Relaxed surfaces of La2Ni2Rh (Immm)

Miller indices refer to the conventional cell with roughly a = 4.7 Å, b = 5.0 Å, c = 8.6 Å. A slab's termination, or an adsorbate's site, needn't be the most stable one. Unless it was free, the lattice is the bulk crystal's, which may come from another functional.

A (112) slab (12 La, 12 Ni and 6 Rh atoms), relaxed in r2SCAN:
30
Lattice="5.445 0 0 0.229 6.7745 0 0 0 30.2413" pbc="T T F"
La 3.032 0.411 7.937
Ni 1.545 3.004 8.296
Rh 1.571 5.577 8.627
La 4.254 3.784 8.785
Ni 0.252 1.075 9.085
Ni 5.052 5.97 10.401
La 1.372 3.242 10.919
Rh 4.269 1.632 11.059
La 2.252 6.622 11.381
Ni 4.022 4.128 11.802
Ni 2.887 2.407 13.131
La 4.857 6.636 13.484
Rh 2.48 4.909 13.816
La 5.478 3.218 14.104
Ni 1.766 0.627 14.455
Ni 0.915 5.697 15.786
La 2.647 3.106 16.138
Rh 0.2 1.414 16.425
La 3.498 6.462 16.757
Ni 5.238 3.917 17.11
Ni 4.104 2.195 18.439
La 0.658 6.476 18.86
Rh 3.857 4.692 19.183
La 1.309 3.081 19.323
Ni 3.074 0.354 19.84
Ni 2.429 5.248 21.156
La 3.872 2.539 21.457
Rh 1.109 0.747 21.614
Ni 1.136 3.32 21.946
La 5.094 5.912 22.304

A (001) slab (8 La, 8 Ni and 4 Rh atoms), relaxed in r2SCAN:
20
Lattice="4.6611 0 0 0 4.9214 0 0 0 31.735" pbc="T T F"
La 0 0 7.926
Ni 2.331 1.254 9.416
Ni 2.331 3.667 9.416
Rh 0 2.461 9.459
La 0 0 11.188
La 2.331 2.461 12.049
Rh 2.331 0 13.745
Ni 0 1.219 13.735
Ni 0 3.702 13.735
La 2.331 2.461 15.383
La 0 0 16.352
Ni 2.331 1.242 18
Rh 0 2.461 17.99
Ni 2.331 3.68 18
La 0 0 19.686
La 2.331 2.461 20.547
Rh 2.331 0 22.276
Ni 0 1.206 22.319
Ni 0 3.715 22.319
La 2.331 2.461 23.809

A (011) slab (8 La, 8 Ni and 4 Rh atoms), relaxed in r2SCAN:
20
Lattice="4.6611 0 0 2.3306 4.921 0 0 0 31.0324" pbc="T T F"
La 4.661 4.732 7.74
Ni 4.661 1.767 8.312
Rh 2.331 2.377 9.081
Ni 4.661 3.27 10.156
La 4.661 0.232 10.412
La 2.331 2.235 12.035
Ni 4.661 4.309 12.345
Rh 0 0.001 13.406
Ni 2.331 0.619 14.434
La 4.661 2.671 14.676
La 2.331 4.712 16.356
Ni 2.331 1.844 16.598
Rh 4.661 2.462 17.626
Ni 2.331 3.075 18.687
La 2.331 0.227 18.997
La 4.661 2.23 20.621
Ni 2.331 4.114 20.876
Rh 2.331 0.086 21.951
Ni 4.661 0.695 22.72
La 2.331 2.652 23.293

A (312) slab (16 La, 16 Ni and 8 Rh atoms), relaxed in r2SCAN with the first 16 atoms held:
40
Lattice="5.445 0 0 2.2227 12.829 0 0 0 26.1493" pbc="T T F"
Rh 4.447 0.173 10.975
La 6.487 10.046 11.132
Ni 6.125 5.527 11.332
Ni 1.771 3.486 12.018
La 3.633 11.796 12.219
Rh 3.449 8.841 12.375
La 3.266 5.885 12.531
Ni 2.904 1.366 12.731
Ni 6.218 12.154 13.418
La 5.857 7.635 13.618
Rh 5.673 4.68 13.774
La 5.49 1.724 13.931
Ni 1.906 10.034 14.131
Ni 2.997 7.993 14.817
La 2.636 3.474 15.018
Rh 2.452 0.518 15.174
La 6.25 10.86 7.753
La 5.711 4.982 8.141
Ni 3.941 3.143 8.294
Rh 5.715 8.618 8.441
Ni 4.772 0.951 8.641
La 2.722 7.456 9.219
La 1.995 1.276 9.27
Ni 2.751 11.734 9.37
Rh 2.231 4.486 9.607
Ni 3.952 9.789 9.956
Ni 5.021 7.542 10.648
La 4.667 3.034 10.912
La 4.456 10.486 15.237
Ni 4.102 5.979 15.501
Ni 5.17 3.732 16.193
Rh 6.892 9.034 16.542
Ni 0.927 1.787 16.779
La 6.401 6.065 16.93
La 7.127 12.244 16.879
Ni 4.35 12.57 17.508
Rh 3.408 4.902 17.708
Ni 5.181 10.377 17.855
La 3.411 8.538 18.008
La 2.873 2.661 18.396

A (015) slab (14 La, 14 Ni and 7 Rh atoms), relaxed in r2SCAN:
35
Lattice="4.6611 0 0 2.3306 13.0206 0 0 0 26.8217" pbc="T T F"
La 2.331 11.535 7.736
Ni 4.661 8.276 8.531
Rh 2.331 9.238 8.892
La 4.661 3.025 9.118
Ni 4.661 10.584 9.069
La 2.331 6.303 9.217
Ni 4.661 12.828 9.641
Rh 4.661 0.745 10.143
Ni 2.331 2.011 10.573
Ni 2.331 4.343 11.08
La 4.661 8.274 11.12
La 2.331 11.04 11.118
Rh 4.661 5.315 11.558
Ni 2.331 6.52 12.138
La 4.661 2.795 12.57
La 2.331 0.153 12.667
Ni 2.331 9.004 13.059
Rh 4.661 10.231 13.411
Ni 2.331 11.458 13.763
La 4.661 7.288 14.155
La 2.331 4.646 14.252
Ni 4.661 0.921 14.683
Rh 2.331 2.126 15.264
Ni 4.661 3.098 15.741
La 2.331 9.422 15.703
La 4.661 12.188 15.701
Ni 4.661 5.431 16.249
Rh 2.331 6.697 16.679
Ni 4.661 7.634 17.181
La 4.661 1.139 17.604
La 2.331 4.416 17.704
Ni 4.661 9.878 17.753
Rh 2.331 11.223 17.93
Ni 4.661 12.186 18.291
La 2.331 8.927 19.086

A (121) slab (12 La, 12 Ni and 6 Rh atoms), relaxed in r2SCAN with the first 10 atoms held:
30
Lattice="5.445 0 0 0.7693 8.5152 0 0 0 27.0011" pbc="T T F"
La 0.585 5.805 12.037
Rh 4.218 0.602 12.446
Ni 3.445 6.994 12.426
Ni 0.316 2.725 12.466
La 3.176 3.914 12.856
La 1.811 0.937 14.145
Ni 4.671 2.126 14.535
Rh 0.769 4.249 14.555
Ni 2.312 6.372 14.575
La 5.171 7.561 14.964
La 2.78 1.032 7.047
Rh 0.961 2.072 8.243
Ni 4.71 0.15 8.381
Ni 2.521 4.055 8.397
La 5.317 5.519 8.414
La 4.008 2.461 10.011
Rh 3.054 5.532 10.296
Ni 4.546 7.643 10.317
Ni 1.29 3.502 10.386
La 1.254 0.151 10.537
La 3.733 4.7 16.464
Ni 3.697 1.349 16.615
Ni 1.21 5.723 16.684
Rh 2.702 7.834 16.705
La 0.979 2.391 16.99
Ni 2.466 0.796 18.604
Ni 5.722 4.701 18.62
La 5.884 7.848 18.587
Rh 4.026 2.779 18.758
La 2.207 3.82 19.954

A (105) slab (28 La, 28 Ni and 14 Rh atoms), relaxed in r2SCAN:
70
Lattice="9.8427 0 0 -2.4607 12.4077 0 0 0 26.8465" pbc="T T F"
La 2.806 9.16 7.848
La 7.647 8.91 7.917
Rh 7.24 1.441 8.639
Ni 6.172 11.548 8.847
Ni 1.253 11.349 8.946
Ni 3.68 11.45 8.872
Ni -1.25 11.501 8.991
La 4.841 1.826 9.237
La 2.474 5.06 9.234
La 0.155 1.822 9.403
La 7.404 4.555 9.393
Rh -0.095 9.268 9.374
Rh 5.066 9.38 9.419
Ni 6.189 7.228 10.129
Ni 1.25 7.254 10.085
Ni 3.763 7.303 10.095
Ni -1.208 7.161 10.219
Rh 4.935 5.11 10.846
Rh 0.049 5.099 10.956
La 2.419 9.889 11.091
La 7.355 9.977 11.116
La 2.503 0.028 11.204
La 7.368 0.117 11.208
Ni 1.266 2.933 11.613
Ni 3.712 2.974 11.573
Ni 6.154 3.018 11.774
Ni 8.66 3.007 11.808
Rh 4.918 0.838 12.625
La 2.488 5.622 12.565
La 7.335 5.708 12.605
Rh 0.026 0.831 12.651
La 4.905 8.096 12.695
La -0.027 8.056 12.755
Ni -1.259 10.96 13.445
Ni 1.259 10.955 13.401
Ni 3.648 10.951 13.396
Ni 6.195 10.964 13.45
La 2.488 1.452 14.092
La 7.398 1.411 14.152
La 4.968 3.799 14.242
Rh 2.435 8.676 14.195
Rh 7.385 8.669 14.222
La -0.027 3.885 14.281
Ni 3.643 6.5 15.039
Ni 6.15 6.49 15.073
Ni 1.195 6.574 15.233
Ni -1.252 6.533 15.274
La 4.935 9.39 15.638
La -0.042 9.479 15.643
La 2.488 11.938 15.73
La 7.423 12.026 15.756
Rh 2.412 4.408 15.89
Rh 7.368 4.398 16.001
Ni 3.669 2.346 16.628
Ni 6.115 2.28 16.718
Ni 8.54 2.204 16.751
Ni 1.21 2.253 16.761
Rh 7.237 0.127 17.428
La 2.306 7.686 17.443
Rh 2.556 0.239 17.472
La 4.9 4.952 17.454
La -0.014 4.447 17.612
La 7.462 7.681 17.61
Ni 1.25 10.414 17.856
Ni -1.253 10.566 17.901
Ni 3.671 10.367 18
Ni 6.163 10.465 17.975
Rh 5.064 8.066 18.208
La 4.657 0.597 18.929
La 9.497 0.347 18.999

A (013) slab (12 La, 12 Ni and 6 Rh atoms), relaxed in r2SCAN:
30
Lattice="4.6611 0 0 2.3306 8.5238 0 0 0 29.1492" pbc="T T F"
La 2.331 1.998 7.747
Ni 2.331 7.476 8.146
La 4.661 5.333 8.431
Rh 4.661 8.208 8.714
Ni 4.661 1.148 9.083
Ni 4.661 3.286 10.012
Rh 2.331 4.167 10.677
La 2.331 7.087 10.723
La 2.331 1.4 11.153
Ni 4.661 5.238 11.463
Ni 4.661 7.444 12.81
La 4.661 3.033 13.122
Rh 4.661 0.062 13.387
La 2.331 5.574 13.566
Ni 2.331 1.068 13.964
Ni 2.331 3.195 15.185
La 4.661 7.213 15.583
Rh 4.661 4.201 15.762
La 4.661 1.23 16.027
Ni 2.331 5.343 16.339
Ni 2.331 7.549 17.686
La 2.331 2.863 17.997
La 4.661 5.7 18.426
Rh 2.331 0.096 18.473
Ni 4.661 0.977 19.138
Ni 4.661 3.115 20.067
Rh 2.331 4.579 20.435
La 2.331 7.454 20.718
Ni 4.661 5.311 21.003
La 2.331 2.265 21.402

A (103) slab (24 La, 24 Ni and 12 Rh atoms), relaxed in r2SCAN:
60
Lattice="8.5499 0 0 2.8328 9.4263 0 0 0 30.1956" pbc="T T F"
La 7.994 5.21 8.456
Rh 3.052 1.746 8.614
La 6.067 0.684 8.682
La 4.245 3.926 9.098
La 5.59 8.432 9.183
Ni 0.531 1.153 9.258
Ni 1.197 3.541 9.271
Ni 1.838 5.91 9.355
Ni 2.629 8.276 9.379
Rh 7.439 2.832 10.127
Rh 8.778 7.74 10.078
Ni 5.973 4.632 11.171
Ni 6.621 6.973 11.185
La 3.552 6.597 11.34
La 2.214 1.916 11.382
Ni 5.312 2.256 11.414
Ni 7.394 9.363 11.443
La 7.689 0.268 11.718
La 8.939 5.055 11.719
Rh 3.859 4.012 12.662
Rh 5.237 8.658 12.684
La 6.902 3.012 13.708
La 8.348 7.851 13.72
Ni 2.183 5.73 13.839
Ni 0.833 0.985 13.937
Ni 1.54 3.434 13.882
Ni 2.933 8.13 13.897
La 5.305 6.13 14.049
La 3.876 1.4 14.138
Rh 8.449 5.16 15.021
Rh 7.128 0.436 15.175
La 3.151 4.196 16.058
La 4.555 8.893 16.147
Ni 5.488 2.162 16.314
Ni 6.195 4.611 16.259
Ni 6.928 6.893 16.299
Ni 7.677 9.293 16.357
La 8.675 2.584 16.488
La 10.062 7.172 16.476
Rh 3.169 1.584 17.534
Rh 4.623 6.364 17.512
La 6.638 0.541 18.477
La 7.888 5.329 18.478
Ni 1.716 3.34 18.782
La 4.814 3.681 18.814
Ni 2.466 5.659 18.752
La 6.308 8.426 18.856
Ni 1.054 0.964 19.024
Ni 3.24 8.049 19.011
Rh 8.139 2.765 20.069
Rh 9.632 7.283 20.117
Ni 7.231 6.747 20.817
Ni 8.023 9.112 20.84
Ni 5.83 2.055 20.925
Ni 6.497 4.443 20.938
La 4.27 6.59 21.012
La 2.783 1.67 21.098
La 9.511 4.912 21.514
Rh 3.975 3.85 21.581
La 7.584 0.386 21.74

A (116) slab (16 La, 16 Ni and 8 Rh atoms), relaxed in r2SCAN with the first 16 atoms held:
40
Lattice="6.7784 0 0 -0.5518 11.0107 0 0 0 26.5512" pbc="T T F"
Rh 4.808 7.979 11.311
Ni 2.329 7.184 11.645
La 3.389 2.658 11.749
La 3.021 10.18 12.182
Ni 4.081 5.654 12.287
Rh 1.603 4.859 12.621
Ni 5.902 4.064 12.954
La -0.368 10.548 13.059
La -0.184 7.06 13.492
Ni 0.876 2.534 13.597
Rh 5.176 1.739 13.93
Ni 2.697 0.944 14.264
La 3.205 7.428 14.369
La 3.389 3.939 14.802
Ni 3.898 10.424 14.907
Rh 1.419 9.629 15.24
La 6.714 0.836 8.047
Ni 0.378 3.6 8.806
Rh 4.627 3.368 9.042
Ni 2.315 2.19 9.098
La 3.012 9.09 9.082
La 3.038 5.116 9.214
Ni 4.276 0.802 9.615
Rh 1.263 10.927 10.016
La 6.428 5.881 10.335
Ni 5.541 10.228 10.273
La 0.002 2.275 11.024
Ni 0.51 8.692 10.973
La -0.002 4.323 15.528
Ni 5.717 8.916 15.578
La 0.351 0.716 16.217
Ni 0.686 7.38 16.278
Rh 4.963 6.681 16.535
Ni 2.503 5.795 16.936
La 3.74 1.481 17.337
Rh 2.151 3.23 17.51
Ni 4.464 4.408 17.454
La 3.214 8.518 17.469
Ni 6.4 2.998 17.745
La 0.065 5.761 18.504

A (017) slab (18 La, 18 Ni and 9 Rh atoms), relaxed in r2SCAN with the first 17 atoms held:
45
Lattice="4.6611 0 0 2.3306 17.7441 0 0 0 27.1271" pbc="T T F"
Ni 2.331 7.314 11.489
Ni 2.331 9.748 12.092
La 4.661 3.356 12.215
Rh 4.661 10.92 12.382
La 2.331 0.739 12.548
Ni 2.331 12.091 12.671
Ni 2.331 14.526 13.274
La 4.661 8.134 13.397
Rh 4.661 15.697 13.564
La 2.331 5.517 13.73
Ni 2.331 16.869 13.853
Ni 4.661 1.559 14.456
La 4.661 12.911 14.579
Rh 2.331 2.73 14.746
La 2.331 10.294 14.912
Ni 4.661 3.902 15.035
Ni 4.661 6.336 15.638
La 2.331 16.639 7.755
La 4.661 3.66 8.854
Ni 4.661 13.402 8.863
Rh 2.331 14.426 9.092
Ni 4.661 15.765 9.161
Ni 2.331 0.322 9.549
Rh 4.661 1.345 9.936
La 2.331 11.511 9.898
La 4.661 8.233 10.036
Ni 2.331 2.609 10.268
Ni 2.331 4.984 10.734
Rh 4.661 5.972 11.119
La 2.331 16.409 11.13
La 4.661 13.702 11.409
La 4.661 17.692 15.718
Rh 2.331 7.678 16.008
La 2.331 14.985 15.997
Ni 4.661 8.666 16.393
Ni 4.661 11.041 16.859
La 2.331 5.418 17.091
La 4.661 2.139 17.229
Rh 2.331 12.306 17.191
Ni 4.661 13.328 17.578
Ni 4.661 15.63 17.966
Rh 2.331 16.968 18.035
Ni 2.331 0.249 18.265
La 2.331 9.99 18.273
La 2.331 14.756 19.372

A (110) slab (10 La, 10 Ni and 5 Rh atoms), relaxed in r2SCAN:
25
Lattice="5.445 0 0 -1.2258 5.3052 0 0 0 32.5609" pbc="T T F"
La 2.906 1.628 8.116
Ni 3.256 5.036 9.028
Rh 0.868 1.435 9.607
Ni 2.61 3.258 10.462
La 0.093 4.111 10.55
La 4.055 0.915 11.485
Ni 1.527 1.779 12.139
Rh 3.142 3.714 12.94
Ni 0.404 0.378 13.769
La 0.602 3.466 14.449
La 3.213 1.386 14.684
Ni 3.464 4.346 15.457
Rh 0.769 0.966 16.28
Ni 2.292 2.892 17.104
La 3.769 0.547 17.877
La -0.291 3.772 18.112
Ni 1.133 1.555 18.792
Rh 2.614 3.524 19.621
Ni 0.01 0.154 20.422
La 2.927 1.018 21.076
La 0.219 3.127 22.011
Ni 3.146 3.98 22.099
Rh 0.669 0.497 22.953
Ni 2.501 2.202 23.533
La 4.076 0.304 24.445
